Relaxed structures: C2/m Gd3BiO3(100) on R-3m Ba3Nb2O8(01-12)

2 cells of Gd3BiO3(100) on 2 of Ba3Nb2O8(01-12), with [010] along [01-1-1]; the film is strained by +1.8% and +0.6% in the plane and −0.7% along its normal. The learned potential PET-MAD placed the film on the substrate, for up to three pairs of terminations. DFT then relaxed up to 6 Å on each side of the interface, with the rest of the substrate held and the rest of the film rigid, and the same atoms of each slab alone.

The interface (24 Ba, 16 Bi, 48 Gd, 16 Nb and 112 O atoms), relaxed in r2SCAN+rVV10:
216
Lattice="0 7.9162 0 -12.0121 0 0 0 0 56" pbc="T T F"
O -6.554 5.894 7.352
O -0.548 5.894 7.352
Ba -8.877 4.947 7.928
Ba -2.871 4.947 7.928
O -6.55 0.85 8.319
O -0.544 0.85 8.319
Nb -6.055 7.051 8.685
Nb -0.049 7.051 8.685
O -10.221 6.821 9.153
O -4.215 6.821 9.153
O -10.353 3.398 9.517
O -4.347 3.398 9.517
O -7.542 3.591 9.649
O -1.536 3.591 9.649
Ba -8.752 1.135 9.795
Ba -2.746 1.135 9.795
O -7.221 6.671 10.097
O -1.215 6.671 10.097
Nb -11.928 3.256 10.501
Nb -5.923 3.256 10.501
O -6.07 1.651 11.399
O -0.064 1.651 11.399
Ba -8.991 5.156 11.543
Ba -2.985 5.156 11.543
O -11.775 4.549 11.816
O -5.769 4.549 11.816
O -9.079 7.822 12.153
O -3.073 7.822 12.153
Ba -6.01 7.215 12.508
Ba -0.004 7.215 12.508
O -8.968 2.883 12.709
O -2.962 2.883 12.709
Nb -9.009 1.216 13.474
Nb -3.003 1.216 13.474
O -10.517 5.683 14.186
O -7.501 5.683 14.186
O -4.511 5.683 14.186
O -1.495 5.683 14.186
Ba -6.006 3.359 14.358
Ba 0 3.359 14.358
O -10.517 1.036 14.53
O -7.501 1.036 14.53
O -4.511 1.036 14.53
O -1.495 1.036 14.53
Nb -9.009 5.503 15.242
Nb -3.003 5.503 15.242
O -9.009 3.849 16.048
O -3.003 3.849 16.048
Ba -6.006 7.45 16.222
Ba 0 7.45 16.222
O -9.009 6.827 16.534
O -3.003 6.827 16.534
O -6.006 2.17 16.858
O 0 2.17 16.858
Ba -9.009 1.547 17.17
Ba -3.003 1.547 17.17
O -6.006 5.148 17.344
O 0 5.148 17.344
Nb -6.006 3.494 18.15
Nb 0 3.494 18.15
O -10.504 0.045 18.862
O -7.514 0.045 18.862
O -4.498 0.045 18.862
O -1.508 0.045 18.862
Ba -9.009 5.638 19.034
Ba -3.003 5.638 19.034
O -10.504 3.314 19.206
O -7.514 3.314 19.206
O -4.498 3.314 19.206
O -1.508 3.314 19.206
Nb -6.006 7.781 19.918
Nb 0 7.781 19.918
O -5.995 6.049 20.532
O -11.98 6.106 20.67
Ba -8.978 1.773 20.943
Ba -3.041 1.785 20.915
O -11.988 1.193 21.223
O -6.046 1.139 21.27
O -8.96 4.405 21.568
O -2.928 4.405 21.561
Ba -12.001 3.819 21.76
Ba -6.022 3.855 21.784
O -2.74 7.369 21.887
O -9.202 7.375 21.983
Nb -9.007 5.759 22.835
Nb -2.943 5.786 22.796
O -4.452 2.245 23.523
Ba -11.945 7.835 23.573
O -10.449 2.193 23.684
O -1.453 2.164 23.744
O -4.574 5.715 23.661
O -7.489 2.288 23.834
O -10.577 5.546 23.783
O -1.409 5.598 23.809
O -7.407 5.683 23.755
Ba -5.976 0 24.222
Nb -3.046 2.064 24.7
Nb -9.021 2.108 24.856
Ba -0.02 3.991 25.228
Ba -5.899 4.123 25.254
O -3.275 0.461 25.585
O -9.102 0.474 25.737
O -3.12 3.534 25.825
O -9.304 3.574 25.974
O -0.681 0.08 27.489
O -0.635 4.031 27.605
Gd -3.032 0.08 27.938
Bi -6.094 1.989 27.894
Bi -6.06 6.086 27.906
Gd -8.69 0.069 27.98
Gd -8.712 4.01 28.119
Gd -2.986 4.015 28.075
Gd -0.109 1.98 28.536
O -9.774 6.018 28.497
Gd -0.12 6.076 28.518
O -9.781 2.006 28.571
O -2.35 2.021 28.808
O -2.359 6.032 28.778
O -3.775 0.072 30.161
O -3.764 4.023 30.204
O -8.315 0.053 30.455
Gd -5.973 0.07 30.539
O -8.313 4.024 30.461
Gd -5.96 4.025 30.524
Gd -9.396 2.025 30.88
Gd -9.41 6.012 30.878
Gd -3.013 2.029 31.007
Gd -3.015 6.026 30.992
Bi -0.022 0.047 31.079
Bi -0.014 4.016 31.067
O -5.51 2.052 31.615
O -5.507 6.003 31.615
O -9.421 2.04 33.13
O -9.421 5.998 33.13
Bi -2.868 0.074 33.736
Bi -2.868 4.032 33.736
Gd -11.882 1.994 33.766
Gd -11.882 5.952 33.766
Gd -5.496 2.048 33.866
Gd -5.496 6.006 33.866
Gd -8.949 0.089 34.178
O -6.593 0.069 34.22
Gd -8.949 4.047 34.178
O -6.593 4.027 34.22
O -11.13 0.039 34.586
O -11.13 3.997 34.586
O -0.575 2.052 35.933
O -0.575 6.01 35.933
O -5.117 2.023 36.288
Gd -2.756 2.001 36.333
O -5.117 5.981 36.288
Gd -2.756 5.959 36.333
Gd -6.214 0.047 36.649
Gd -6.214 4.005 36.649
Gd -11.836 0.097 36.75
Gd -11.836 4.055 36.75
Bi -8.838 2.007 36.773
Bi -8.838 5.965 36.773
O -2.289 0.048 37.385
O -2.289 4.006 37.385
O -6.205 0.061 38.88
O -6.205 4.019 38.88
Gd -8.666 0.015 39.516
Bi -11.664 2.053 39.486
Gd -8.666 3.973 39.516
Bi -11.664 6.011 39.486
Gd -2.28 0.069 39.616
Gd -2.28 4.027 39.616
Gd -5.733 2.068 39.928
Gd -5.733 6.026 39.928
O -3.377 2.048 39.97
O -3.377 6.006 39.97
O -7.914 2.018 40.336
O -7.914 5.976 40.336
O -9.371 0.073 41.683
O -9.371 4.031 41.683
O -1.901 0.044 42.038
O -1.901 4.002 42.038
Gd -11.552 0.022 42.083
Gd -11.552 3.98 42.083
Gd -2.998 2.026 42.399
Gd -2.998 5.985 42.399
Bi -5.622 0.028 42.522
Gd -8.62 2.076 42.5
Bi -5.622 3.986 42.522
Gd -8.62 6.034 42.5
O -11.085 2.027 43.134
O -11.085 5.985 43.134
O -2.984 2.021 44.632
O -2.984 5.979 44.632
Bi -8.445 0.054 45.192
Gd -5.461 2.024 45.194
Bi -8.445 4.013 45.192
Gd -5.461 5.982 45.194
Gd -10.992 2.024 45.342
Gd -10.992 5.982 45.342
Gd -2.534 0.046 45.691
Gd -2.534 4.005 45.691
O -0.141 0.047 45.818
O -0.141 4.005 45.818
O -4.715 0.043 45.995
O -4.715 4.001 45.995
O -6.115 2.027 47.366
O -6.115 5.985 47.366
O -10.718 2.023 47.725
O -10.718 5.982 47.725
Gd -8.308 2.027 47.846
Gd -8.308 5.985 47.846
Gd -11.861 0.05 48.013
Gd -11.861 4.008 48.013
Gd -5.47 0.048 48.071
Gd -5.47 4.006 48.071
Bi -2.451 1.999 48.465
Bi -2.451 5.957 48.465
O -7.661 0.046 48.65
O -7.661 4.004 48.65

The strained slab of C2/m Gd3BiO3(100) alone (16 Bi, 48 Gd and 48 O atoms), relaxed in r2SCAN+rVV10:
112
Lattice="0 7.9162 0 -12.0121 0 0 0 0 34.56" pbc="T T F"
O -0.841 0.039 6.634
O -0.841 3.997 6.634
Bi -5.973 2.02 7.015
Bi -5.973 5.978 7.015
Gd -8.503 0.04 7.349
Gd -3.066 0.04 7.271
Gd -8.503 3.998 7.349
Gd -3.066 3.998 7.271
Gd -0.144 2.018 7.451
Gd -0.144 5.976 7.451
O -9.715 2.019 7.607
O -9.715 5.977 7.607
O -2.335 2.019 7.994
O -2.335 5.977 7.994
O -3.708 0.042 9.391
O -3.708 4 9.391
O -8.301 0.041 9.571
O -8.301 3.998 9.571
Gd -5.908 0.043 9.723
Gd -5.908 4.001 9.723
Gd -9.479 2.02 10.011
Gd -9.479 5.978 10.011
Bi -0.003 0.031 10.149
Bi -0.003 3.989 10.149
Gd -2.922 2.022 10.196
Gd -2.922 5.98 10.196
O -5.445 2.022 10.788
O -5.445 5.98 10.788
O -9.376 2.017 12.275
O -9.376 5.975 12.275
Bi -2.823 0.05 12.881
Gd -11.836 1.97 12.911
Bi -2.823 4.008 12.881
Gd -11.836 5.928 12.911
Gd -5.451 2.025 13.011
Gd -5.451 5.983 13.011
Gd -8.903 0.066 13.323
Gd -8.903 4.024 13.323
O -6.547 0.045 13.365
O -6.547 4.003 13.365
O -11.084 0.015 13.731
O -11.084 3.973 13.731
O -0.53 2.029 15.078
O -0.53 5.987 15.078
O -5.072 1.999 15.433
O -5.072 5.957 15.433
Gd -2.711 1.977 15.478
Gd -2.711 5.936 15.478
Gd -6.169 0.024 15.794
Gd -6.169 3.982 15.794
Gd -11.79 0.074 15.895
Bi -8.793 1.983 15.917
Gd -11.79 4.032 15.895
Bi -8.793 5.941 15.917
O -2.243 0.025 16.53
O -2.243 3.983 16.53
O -6.16 0.038 18.025
O -6.16 3.996 18.025
Bi -11.619 2.03 18.631
Bi -11.619 5.988 18.631
Gd -8.62 3.949 18.661
Gd -8.62 7.907 18.661
Gd -2.235 0.046 18.761
Gd -2.235 4.004 18.761
Gd -5.687 2.045 19.073
O -3.331 2.024 19.115
Gd -5.687 6.003 19.073
O -3.331 5.982 19.115
O -7.868 1.994 19.481
O -7.868 5.952 19.481
O -9.326 0.05 20.828
O -9.326 4.008 20.828
O -1.855 0.02 21.183
Gd -11.507 3.956 21.228
O -1.855 3.978 21.183
Gd -11.507 7.915 21.228
Gd -2.953 2.003 21.544
Gd -2.953 5.961 21.544
Gd -8.574 2.053 21.645
Gd -8.574 6.011 21.645
Bi -5.577 0.004 21.667
Bi -5.577 3.962 21.667
O -11.039 2.004 22.279
O -11.039 5.962 22.279
O -2.939 1.998 23.777
O -2.939 5.956 23.777
Bi -8.399 0.031 24.337
Gd -5.415 2.001 24.338
Bi -8.399 3.989 24.337
Gd -5.415 5.959 24.338
Gd -10.946 2 24.487
Gd -10.946 5.959 24.487
Gd -2.489 0.023 24.836
Gd -2.489 3.981 24.836
O -0.096 0.024 24.963
O -0.096 3.982 24.963
O -4.669 0.019 25.14
O -4.669 3.977 25.14
O -6.07 2.004 26.511
O -6.07 5.962 26.511
O -10.672 2 26.87
O -10.672 5.958 26.87
Gd -8.262 2.004 26.99
Gd -8.262 5.962 26.99
Gd -11.816 0.026 27.158
Gd -5.425 0.025 27.216
Gd -11.816 3.984 27.158
Gd -5.425 3.983 27.216
Bi -2.405 1.976 27.61
Bi -2.405 5.934 27.61
O -7.616 0.022 27.795
O -7.616 3.98 27.795
